Relaxed structures: P63mc BeO(10-10) on F-43m BeSe(100)

7 cells of BeO(10-10) on 6 of BeSe(100), with [1-21-3] along [001]; the film is strained by +0.9% and −3.8% in the plane and +0.7% along its normal. The learned potential PET-MAD placed the film on the substrate, for up to three pairs of terminations. DFT then relaxed up to 6 Å on each side of the interface, with the rest of the substrate held and the rest of the film rigid, and the same atoms of each slab alone.

The interface (140 Be, 98 O and 42 Se atoms), relaxed in r2SCAN+rVV10:
280
Lattice="3.6455 3.6455 0 -10.9365 10.9365 0 0 0 46.08" pbc="T T F"
Be -1.81 5.47 6.605
Be -5.456 9.116 6.605
Be -9.101 12.761 6.605
Se -1.821 3.479 6.68
Se 1.823 3.814 6.679
Se -5.467 7.125 6.68
Se -1.823 7.46 6.679
Se -9.112 10.77 6.68
Se -5.468 11.105 6.679
Be 0.001 0 8.016
Be -3.644 3.646 8.016
Be 0.001 3.641 8.018
Be -7.29 7.291 8.016
Be -3.645 7.287 8.018
Be -7.29 10.932 8.018
Se 0.007 1.82 9.325
Se -3.639 5.465 9.325
Se -0.006 5.467 9.322
Se -7.284 9.111 9.325
Se -3.651 9.113 9.322
Se -7.296 12.758 9.322
Be -1.823 1.823 10.601
Be 1.823 1.823 10.611
Be -5.468 5.469 10.601
Be -1.822 5.468 10.611
Be -9.114 9.114 10.601
Be -5.468 9.114 10.611
Se -1.823 3.646 11.885
Se 1.823 3.646 11.885
Se -5.468 7.291 11.885
Se -1.823 7.291 11.885
Se -9.114 10.937 11.885
Se -5.468 10.937 11.885
Be 0 0 13.174
Be -3.646 3.646 13.174
Be 0 3.646 13.174
Be -7.291 7.291 13.174
Be -3.646 7.291 13.174
Be -7.291 10.937 13.174
Se 0 1.823 14.462
Se -3.646 5.468 14.462
Se 0 5.468 14.462
Se -7.291 9.114 14.462
Se -3.646 9.114 14.462
Se -7.291 12.759 14.462
Be -1.823 1.823 15.751
Be 1.823 1.823 15.751
Be -5.468 5.468 15.751
Be -1.823 5.468 15.751
Be -9.114 9.114 15.751
Be -5.468 9.114 15.751
Se -1.823 3.646 17.04
Se 1.823 3.646 17.04
Se -5.468 7.291 17.04
Se -1.823 7.291 17.04
Se -9.114 10.937 17.04
Se -5.468 10.937 17.04
Be 0.001 -0.001 18.27
Be 0.007 3.737 18.297
Be -7.298 10.841 18.303
Be -3.642 3.7 18.353
Be -3.645 7.296 18.391
Be -3.649 10.887 18.358
Se 0.01 1.89 19.453
Se -7.3 12.693 19.451
Se -3.616 5.485 19.74
Se 0.055 5.561 19.652
Se -7.343 9.019 19.664
Se -3.676 9.107 19.748
Be -9.109 12.751 20.663
Be -1.66 1.853 20.838
Be -5.639 12.717 20.849
Be -1.717 5.525 21.013
Be -5.574 9.086 21.037
Be -5.47 5.486 21.052
Se 2.136 3.611 21.875
Se -9.446 10.975 21.871
Se -1.361 3.728 22.347
Se -5.538 7.299 22.408
Se -1.674 7.297 22.362
Se -5.857 10.869 22.382
Be -7.91 10.47 23.014
Be 0.654 4.081 23.135
Be -3.602 7.281 23.418
O 1.299 4.396 24.601
O -3.286 6.073 24.628
O -3.695 8.511 24.634
O -8.225 10.202 24.569
Be -0.799 1.114 24.744
Be -1.411 3.721 24.664
Be -1.721 6.417 24.697
Be -6.367 7.87 24.692
O -8.94 12.766 24.702
O -2.859 3.342 24.833
Be -6.663 10.589 24.752
O -4.189 11.186 24.806
Be -7.492 13.138 24.824
Be -2.243 8.973 24.874
Be -9.172 11.351 25.31
O -0.46 2.541 25.352
Be 1.133 2.931 25.385
Be -3.53 4.583 25.4
O -1.006 5.168 25.392
Be 0.554 5.604 25.436
Be -8.576 8.752 25.375
O -6.017 9.327 25.417
Be -4.468 9.764 25.366
O -10.793 10.937 25.35
O -6.542 12.036 25.418
O -5.562 6.731 25.508
Be -4.012 7.157 25.546
O -1.447 7.811 25.5
Be -0.937 2.458 26.984
O 1.681 3.115 26.966
Be 3.263 3.518 27
O -3.017 4.697 27.015
Be -1.456 5.067 26.993
O 1.148 5.679 27.003
O -3.505 7.281 27.048
O -8.165 8.875 26.994
Be -6.591 9.243 26.994
O -4.017 9.859 27.012
O -8.702 11.437 26.956
Be -7.125 11.855 26.999
Be -6.115 6.639 27.052
Be -1.931 7.678 27.055
O -0.128 1.285 27.763
Be 1.459 1.685 27.751
Be -3.24 3.254 27.771
O -0.668 3.873 27.765
Be 0.911 4.283 27.777
O -5.334 5.454 27.817
Be -3.761 5.855 27.808
O -1.168 6.481 27.793
O -5.852 8.061 27.802
Be -4.279 8.474 27.802
Be -8.947 10.036 27.764
O -6.359 10.675 27.773
Be -4.777 11.078 27.759
O -6.897 13.278 27.773
Be -0.635 1.173 29.343
O -2.731 3.37 29.333
Be -1.156 3.776 29.343
O 1.435 4.411 29.333
O -3.252 5.973 29.333
Be -1.677 6.38 29.343
Be -6.364 7.943 29.343
O -3.772 8.578 29.333
Be -2.198 8.984 29.343
O -8.46 10.14 29.333
Be -6.885 10.547 29.343
O -4.293 11.181 29.333
O -8.98 12.744 29.333
Be -7.406 13.151 29.343
O -0.388 2.589 30.135
Be 1.187 2.995 30.124
Be -3.5 4.557 30.124
O -0.908 5.193 30.135
Be 0.667 5.598 30.124
O -5.596 6.755 30.135
Be -4.02 7.161 30.124
O -1.429 7.797 30.135
Be -8.707 8.723 30.124
O -6.116 9.359 30.135
Be -4.541 9.765 30.124
O -10.803 10.922 30.135
Be -9.228 11.327 30.124
O -6.637 11.963 30.135
Be -0.896 2.474 31.688
O 1.696 3.109 31.678
Be 3.271 3.516 31.688
O -2.991 4.672 31.678
Be -1.417 5.078 31.688
O 1.175 5.713 31.678
Be -6.104 6.641 31.688
O -3.512 7.276 31.678
Be -1.937 7.682 31.688
O -8.199 8.838 31.678
Be -6.624 9.245 31.688
O -4.033 9.879 31.678
O -8.72 11.442 31.678
Be -7.145 11.849 31.688
O -0.127 1.287 32.48
Be 1.448 1.693 32.469
Be -3.239 3.255 32.469
O -0.648 3.891 32.48
Be 0.927 4.296 32.469
O -5.335 5.453 32.48
Be -3.76 5.859 32.469
O -1.169 6.495 32.48
O -5.856 8.057 32.48
Be -4.281 8.463 32.469
Be -8.968 10.025 32.469
O -6.377 10.661 32.48
Be -4.802 11.067 32.469
O -6.897 13.265 32.48
Be -0.635 1.173 34.033
O -2.731 3.37 34.023
Be -1.156 3.776 34.033
O 1.435 4.411 34.023
O -3.252 5.973 34.023
Be -1.677 6.38 34.033
Be -6.364 7.943 34.033
O -3.772 8.578 34.023
Be -2.198 8.984 34.033
O -8.46 10.14 34.023
Be -6.885 10.547 34.033
O -4.293 11.181 34.023
O -8.98 12.744 34.023
Be -7.406 13.151 34.033
O -0.388 2.589 34.825
Be 1.187 2.995 34.815
Be -3.5 4.557 34.815
O -0.909 5.193 34.825
Be 0.667 5.598 34.815
O -5.596 6.755 34.825
Be -4.02 7.161 34.815
O -1.429 7.797 34.825
Be -8.707 8.723 34.815
O -6.116 9.359 34.825
Be -4.541 9.765 34.815
O -10.803 10.922 34.825
Be -9.228 11.327 34.815
O -6.637 11.963 34.825
Be -0.886 2.478 36.386
O 1.7 3.109 36.366
Be 3.28 3.519 36.386
O -2.987 4.671 36.366
Be -1.407 5.082 36.386
O 1.179 5.713 36.366
Be -6.094 6.644 36.386
O -3.508 7.275 36.366
Be -1.928 7.686 36.386
O -8.195 8.838 36.366
Be -6.615 9.248 36.386
O -4.029 9.879 36.366
O -8.716 11.441 36.366
Be -7.136 11.852 36.386
Be 1.437 1.688 37.111
Be -3.25 3.25 37.111
Be 0.916 4.292 37.111
Be -3.771 5.854 37.111
Be -4.292 8.458 37.111
Be -8.979 10.021 37.111
Be -4.813 11.062 37.111
O -0.124 1.291 37.158
O -0.644 3.894 37.158
O -5.332 5.457 37.158
O -1.165 6.498 37.158
O -5.852 8.061 37.158
O -6.373 10.665 37.158
O -6.894 13.269 37.158
O -2.725 3.364 38.725
O 1.441 4.406 38.725
O -3.246 5.968 38.725
O -3.767 8.572 38.725
O -8.454 10.134 38.725
O -4.287 11.176 38.725
O -8.974 12.738 38.725
Be -0.625 1.181 38.813
Be -1.146 3.785 38.813
Be -1.667 6.388 38.813
Be -6.354 7.951 38.813
Be -2.188 8.992 38.813
Be -6.875 10.555 38.813
Be -7.396 13.159 38.813
Be 1.055 2.963 39.231
Be -3.632 4.525 39.231
Be 0.534 5.567 39.231
Be -4.153 7.129 39.231
Be -4.674 9.733 39.231
Be -9.361 11.295 39.231
Be -5.195 12.337 39.231
O -0.371 2.595 39.479
O -0.892 5.199 39.479
O -5.579 6.762 39.479
O -1.413 7.803 39.479
O -6.1 9.366 39.479
O -10.787 10.928 39.479
O -6.621 11.97 39.479

The strained slab of P63mc BeO(10-10) alone (98 Be and 98 O atoms), relaxed in r2SCAN+rVV10:
196
Lattice="3.6455 3.6455 0 -10.9365 10.9365 0 0 0 28" pbc="T T F"
O -2.714 3.383 6.59
O 1.452 4.425 6.59
O -3.235 5.987 6.59
O -3.756 8.591 6.59
O -8.443 10.153 6.59
O -4.276 11.195 6.59
O -8.963 12.757 6.59
Be -0.769 1.145 6.827
Be -1.29 3.749 6.827
Be -1.81 6.353 6.827
Be -6.497 7.915 6.827
Be -2.331 8.957 6.827
Be -7.018 10.519 6.827
Be -7.539 13.123 6.827
Be 1.196 3.009 7.248
Be -3.491 4.571 7.248
Be 0.675 5.613 7.248
Be -4.012 7.175 7.248
Be -8.699 8.737 7.248
Be -4.533 9.779 7.248
Be -9.22 11.341 7.248
O -0.385 2.588 7.338
O -0.906 5.192 7.338
O -5.593 6.754 7.338
O -1.427 7.796 7.337
O -6.114 9.358 7.338
O -10.801 10.92 7.338
O -6.635 11.962 7.338
O 1.699 3.118 8.915
O -2.988 4.68 8.915
O 1.178 5.722 8.915
O -3.509 7.284 8.915
O -8.196 8.847 8.915
O -4.03 9.888 8.915
O -8.717 11.45 8.915
Be -0.905 2.475 8.956
Be 3.261 3.516 8.956
Be -1.426 5.079 8.956
Be -6.113 6.641 8.956
Be -1.947 7.683 8.956
Be -6.634 9.245 8.956
Be -7.154 11.849 8.956
O -0.124 1.292 9.707
Be 1.46 1.701 9.687
Be -3.227 3.264 9.687
O -0.645 3.896 9.707
Be 0.94 4.305 9.687
O -5.332 5.458 9.707
Be -3.747 5.868 9.687
O -1.166 6.5 9.707
O -5.853 8.062 9.707
Be -4.268 8.472 9.687
Be -8.955 10.034 9.687
O -6.373 10.666 9.707
Be -4.789 11.076 9.687
O -6.894 13.27 9.707
Be -0.634 1.178 11.264
O -2.73 3.375 11.254
Be -1.155 3.782 11.264
O 1.437 4.417 11.254
O -3.25 5.979 11.254
Be -1.676 6.386 11.264
Be -6.363 7.948 11.264
O -3.771 8.583 11.254
Be -2.197 8.99 11.264
O -8.458 10.145 11.254
Be -6.883 10.552 11.264
O -4.292 11.187 11.254
O -8.979 12.749 11.254
Be -7.404 13.156 11.264
Be 1.189 3 12.045
Be -3.498 4.562 12.045
Be 0.668 5.604 12.045
Be -4.019 7.166 12.045
Be -8.706 8.729 12.045
Be -4.54 9.77 12.045
Be -9.227 11.333 12.045
O -0.387 2.595 12.056
O -0.907 5.199 12.056
O -5.594 6.761 12.056
O -1.428 7.802 12.056
O -6.115 9.365 12.056
O -10.802 10.927 12.056
O -6.636 11.969 12.056
Be -0.895 2.48 13.609
O 1.697 3.115 13.599
Be 3.272 3.521 13.609
O -2.99 4.677 13.599
Be -1.415 5.084 13.609
O 1.176 5.719 13.599
Be -6.102 6.646 13.609
O -3.511 7.281 13.599
Be -1.936 7.688 13.609
O -8.198 8.843 13.599
Be -6.623 9.25 13.609
O -4.032 9.885 13.599
O -8.719 11.447 13.599
Be -7.144 11.854 13.609
O -0.126 1.293 14.401
Be 1.449 1.698 14.39
Be -3.238 3.261 14.39
O -0.647 3.896 14.401
Be 0.928 4.302 14.39
O -5.334 5.459 14.401
Be -3.759 5.864 14.39
O -1.168 6.5 14.401
O -5.855 8.063 14.401
Be -4.28 8.468 14.39
Be -8.967 10.031 14.39
O -6.375 10.667 14.401
Be -4.8 11.072 14.39
O -6.896 13.271 14.401
O -2.73 3.375 15.944
O 1.437 4.417 15.944
O -3.25 5.979 15.944
O -3.771 8.583 15.944
O -8.458 10.145 15.944
O -4.292 11.187 15.944
O -8.979 12.749 15.944
Be -0.634 1.178 15.954
Be -1.155 3.782 15.954
Be -1.676 6.386 15.954
Be -6.363 7.948 15.954
Be -2.197 8.99 15.954
Be -6.883 10.552 15.954
Be -7.404 13.156 15.954
O -0.387 2.595 16.746
Be 1.189 3 16.735
Be -3.498 4.562 16.735
O -0.907 5.198 16.746
Be 0.668 5.604 16.735
O -5.594 6.761 16.746
Be -4.019 7.166 16.735
O -1.428 7.802 16.746
Be -8.706 8.729 16.735
O -6.115 9.365 16.746
Be -4.54 9.77 16.735
O -10.802 10.927 16.746
Be -9.227 11.333 16.735
O -6.636 11.969 16.746
Be -0.885 2.483 18.308
O 1.701 3.114 18.287
Be 3.281 3.525 18.308
O -2.986 4.677 18.287
Be -1.406 5.087 18.308
O 1.18 5.718 18.287
Be -6.093 6.649 18.308
O -3.507 7.281 18.287
Be -1.927 7.691 18.308
O -8.194 8.843 18.287
Be -6.614 9.254 18.308
O -4.027 9.884 18.287
O -8.715 11.447 18.287
Be -7.135 11.857 18.308
Be 1.438 1.694 19.032
Be -3.249 3.256 19.032
Be 0.917 4.297 19.032
Be -3.77 5.86 19.032
Be -4.291 8.464 19.032
Be -8.978 10.026 19.032
Be -4.812 11.068 19.032
O -0.123 1.296 19.079
O -0.643 3.9 19.079
O -5.33 5.462 19.079
O -1.164 6.504 19.079
O -5.851 8.066 19.079
O -6.372 10.67 19.079
O -6.893 13.274 19.079
O -2.724 3.369 20.646
O 1.442 4.411 20.646
O -3.245 5.973 20.646
O -3.765 8.577 20.646
O -8.452 10.14 20.646
O -4.286 11.181 20.646
O -8.973 12.744 20.646
Be -0.624 1.186 20.734
Be -1.145 3.79 20.734
Be -1.666 6.394 20.734
Be -6.353 7.956 20.734
Be -2.187 8.998 20.734
Be -6.874 10.56 20.734
Be -7.395 13.164 20.734
Be 1.056 2.968 21.152
Be -3.631 4.531 21.152
Be 0.535 5.572 21.152
Be -4.152 7.135 21.152
Be -4.673 9.738 21.152
Be -9.36 11.301 21.152
Be -5.193 12.342 21.152
O -0.37 2.601 21.4
O -0.891 5.205 21.4
O -5.578 6.767 21.4
O -1.412 7.809 21.4
O -6.099 9.371 21.4
O -10.786 10.934 21.4
O -6.62 11.975 21.4

The interface (140 Be, 98 O and 42 Se atoms), relaxed in r2SCAN+rVV10:
280
Lattice="3.6455 3.6455 0 -10.9365 10.9365 0 0 0 50.4" pbc="T T F"
Se -1.826 3.645 7.249
Se -5.472 7.29 7.249
Se -9.117 10.936 7.249
Be -3.177 3.644 8.797
Be -0.479 3.644 8.799
Be -6.823 7.289 8.797
Be -4.125 7.29 8.799
Be -10.468 10.935 8.797
Be -7.77 10.935 8.799
Se 0 1.821 9.953
Se -3.645 5.466 9.953
Se -0.004 5.468 9.955
Se -7.291 9.112 9.953
Se -3.649 9.113 9.955
Se -7.295 12.759 9.955
Be 1.821 1.847 11.255
Be 1.821 5.441 11.25
Be -1.825 5.493 11.255
Be -5.47 9.138 11.255
Be -1.824 9.086 11.25
Be -5.47 12.732 11.25
Se -1.822 3.642 12.522
Se 1.823 3.645 12.544
Se -5.468 7.287 12.522
Se -1.822 7.291 12.544
Se -9.113 10.933 12.522
Se -5.468 10.936 12.544
Be 0 0 13.812
Be -3.646 3.646 13.812
Be 0 3.646 13.812
Be -7.291 7.291 13.812
Be -3.646 7.291 13.812
Be -7.291 10.937 13.812
Se 0 1.823 15.101
Se -3.646 5.468 15.101
Se 0 5.468 15.101
Se -7.291 9.114 15.101
Se -3.646 9.114 15.101
Se -7.291 12.759 15.101
Be -1.823 1.823 16.39
Be 1.823 1.823 16.39
Be -5.468 5.468 16.39
Be -1.823 5.468 16.39
Be -9.114 9.114 16.39
Be -5.468 9.114 16.39
Se -1.823 3.646 17.679
Se 1.823 3.646 17.679
Se -5.468 7.291 17.679
Se -1.823 7.291 17.679
Se -9.114 10.937 17.679
Se -5.468 10.937 17.679
Be 0 0 18.968
Be -3.646 3.646 18.968
Be 0 3.646 18.968
Be -7.291 7.291 18.968
Be -3.646 7.291 18.968
Be -7.291 10.937 18.968
Se 0.001 5.468 20.238
Se -3.649 9.116 20.238
Se -7.29 12.759 20.243
Se 0.001 1.82 20.261
Se -3.646 5.469 20.256
Se -7.291 9.117 20.259
Be -1.797 5.469 21.526
Be 1.796 5.466 21.531
Be -5.445 9.12 21.531
Be -1.85 9.117 21.523
Be -9.087 12.756 21.534
Be -5.49 12.763 21.533
Se -1.825 3.647 22.83
Se 1.816 3.642 22.833
Se -5.475 7.296 22.823
Se -1.82 7.294 22.82
Se -9.109 10.933 22.845
Se -5.464 10.945 22.843
Be -0.01 0.467 23.997
Be -0.011 3.175 24.003
Be -3.645 4.122 23.99
Be -3.645 6.834 23.975
Be -7.285 7.746 24.02
Be -7.283 10.486 24.021
Se 0.019 1.818 25.538
Se -3.715 5.484 25.514
Se -7.203 9.117 25.548
O 0.087 5.609 28.344
O 0.613 3.008 28.37
O -4.085 4.562 28.385
O -4.6 7.17 28.357
O -5.116 9.776 28.351
O -9.81 11.336 28.36
O -5.655 12.375 28.356
Be -7.863 9.097 28.544
Be -2.128 2.329 28.571
Be 2.039 3.375 28.594
Be -2.653 4.933 28.58
Be -3.173 7.536 28.593
Be -3.694 10.144 28.591
Be -8.382 11.701 28.59
Be 0.354 1.59 29.026
Be -0.17 4.197 29.015
Be -4.859 5.756 29.028
Be -0.691 6.79 29.024
Be -5.38 8.361 29.008
Be -5.902 10.961 29.011
Be -6.418 13.563 29.02
O -1.75 3.771 29.093
O 2.417 4.817 29.104
O -2.273 6.372 29.104
O -6.961 7.942 29.094
O -2.794 8.98 29.103
O -7.483 10.536 29.094
O -8.001 13.145 29.102
O 0.853 1.697 30.682
Be -2.272 3.657 30.717
O 0.331 4.303 30.679
Be 1.894 4.702 30.721
O -4.357 5.865 30.683
Be -2.794 6.261 30.722
O -0.188 6.901 30.681
Be -7.482 7.828 30.714
O -4.877 8.467 30.678
Be -3.316 8.867 30.722
O -9.564 10.029 30.68
Be -8 10.424 30.714
O -5.398 11.07 30.677
Be -8.52 13.032 30.722
O -1.49 2.476 31.471
Be 0.094 2.886 31.452
O 2.674 3.517 31.471
O -2.013 5.077 31.471
Be -0.428 5.488 31.454
Be -5.117 7.053 31.453
O -2.533 7.683 31.471
Be -0.948 8.092 31.452
O -7.22 9.245 31.47
Be -5.636 9.655 31.45
O -3.056 10.289 31.469
Be -10.322 11.216 31.453
O -7.741 11.847 31.469
Be -6.156 12.257 31.451
Be -2.001 2.361 33.029
O 0.591 2.996 33.019
Be 2.165 3.403 33.029
O -4.096 4.559 33.019
Be -2.522 4.965 33.029
O 0.07 5.6 33.019
O -4.617 7.162 33.019
Be -3.043 7.569 33.029
Be -7.73 9.132 33.029
O -5.138 9.766 33.019
Be -3.563 10.173 33.029
O -9.825 11.329 33.019
Be -8.25 11.736 33.029
O -5.659 12.37 33.019
Be 0.343 1.58 33.81
O -1.753 3.778 33.821
Be -0.178 4.184 33.81
O 2.413 4.819 33.821
Be -4.865 5.746 33.81
O -2.274 6.382 33.821
Be -0.699 6.787 33.81
O -6.961 7.944 33.821
Be -5.386 8.35 33.81
O -2.795 8.986 33.821
O -7.482 10.548 33.821
Be -5.907 10.954 33.81
O -8.003 13.152 33.821
Be -6.428 13.558 33.81
O 0.851 1.694 35.364
Be -2.261 3.663 35.374
O 0.33 4.298 35.364
Be 1.905 4.705 35.374
O -4.357 5.86 35.364
Be -2.782 6.267 35.374
O -0.191 6.902 35.364
Be -7.469 7.83 35.374
O -4.878 8.464 35.364
Be -3.303 8.871 35.374
O -9.565 10.027 35.364
Be -7.99 10.434 35.374
O -5.398 11.068 35.364
Be -8.511 13.037 35.374
O -1.493 2.476 36.166
Be 0.082 2.881 36.156
O 2.673 3.518 36.166
O -2.014 5.08 36.166
Be -0.439 5.486 36.156
Be -5.126 7.048 36.156
O -2.535 7.684 36.166
Be -0.959 8.089 36.156
O -7.222 9.246 36.166
Be -5.646 9.652 36.156
O -3.055 10.288 36.166
Be -10.334 11.214 36.156
O -7.742 11.85 36.166
Be -6.167 12.256 36.156
Be -2.001 2.361 37.719
O 0.591 2.996 37.71
Be 2.165 3.403 37.719
O -4.096 4.559 37.71
Be -2.522 4.965 37.719
O 0.07 5.6 37.71
O -4.617 7.162 37.71
Be -3.043 7.569 37.719
Be -7.73 9.132 37.719
O -5.138 9.766 37.71
Be -3.563 10.173 37.719
O -9.825 11.329 37.71
Be -8.25 11.736 37.719
O -5.659 12.37 37.71
Be 0.343 1.58 38.501
O -1.753 3.778 38.511
Be -0.178 4.184 38.501
O 2.413 4.819 38.511
Be -4.865 5.746 38.501
O -2.274 6.382 38.511
Be -0.699 6.787 38.501
O -6.961 7.944 38.511
Be -5.386 8.35 38.501
O -2.795 8.986 38.511
O -7.482 10.548 38.511
Be -5.907 10.954 38.501
O -8.003 13.152 38.511
Be -6.428 13.558 38.501
O 0.855 1.694 40.052
Be -2.252 3.667 40.073
O 0.334 4.298 40.052
Be 1.914 4.708 40.073
O -4.353 5.86 40.052
Be -2.773 6.271 40.073
O -0.187 6.902 40.052
Be -7.46 7.833 40.073
O -4.874 8.464 40.052
Be -3.294 8.874 40.073
O -9.561 10.026 40.052
Be -7.981 10.437 40.073
O -5.394 11.068 40.052
Be -8.502 13.041 40.073
O -1.489 2.479 40.844
Be 0.071 2.877 40.797
O 2.677 3.521 40.844
O -2.01 5.083 40.844
Be -0.45 5.481 40.797
Be -5.137 7.043 40.797
O -2.531 7.687 40.844
Be -0.971 8.085 40.797
O -7.218 9.25 40.844
Be -5.658 9.647 40.797
O -3.052 10.291 40.844
Be -10.345 11.21 40.797
O -7.739 11.854 40.844
Be -6.178 12.251 40.797
O 0.596 2.991 42.412
O -4.091 4.553 42.412
O 0.076 5.595 42.412
O -4.611 7.157 42.412
O -5.132 9.761 42.412
O -9.819 11.323 42.412
O -5.653 12.365 42.412
Be -1.991 2.37 42.5
Be 2.175 3.411 42.5
Be -2.512 4.973 42.5
Be -3.033 7.577 42.5
Be -7.72 9.14 42.5
Be -3.554 10.181 42.5
Be -8.241 11.744 42.5
Be 0.21 1.548 42.917
Be -0.311 4.152 42.917
Be -4.998 5.714 42.917
Be -0.832 6.756 42.917
Be -5.519 8.318 42.917
Be -6.039 10.922 42.917
Be -6.56 13.526 42.917
O -1.737 3.784 43.165
O 2.429 4.826 43.165
O -2.258 6.388 43.165
O -6.945 7.951 43.165
O -2.779 8.992 43.165
O -7.466 10.555 43.165
O -7.986 13.159 43.165
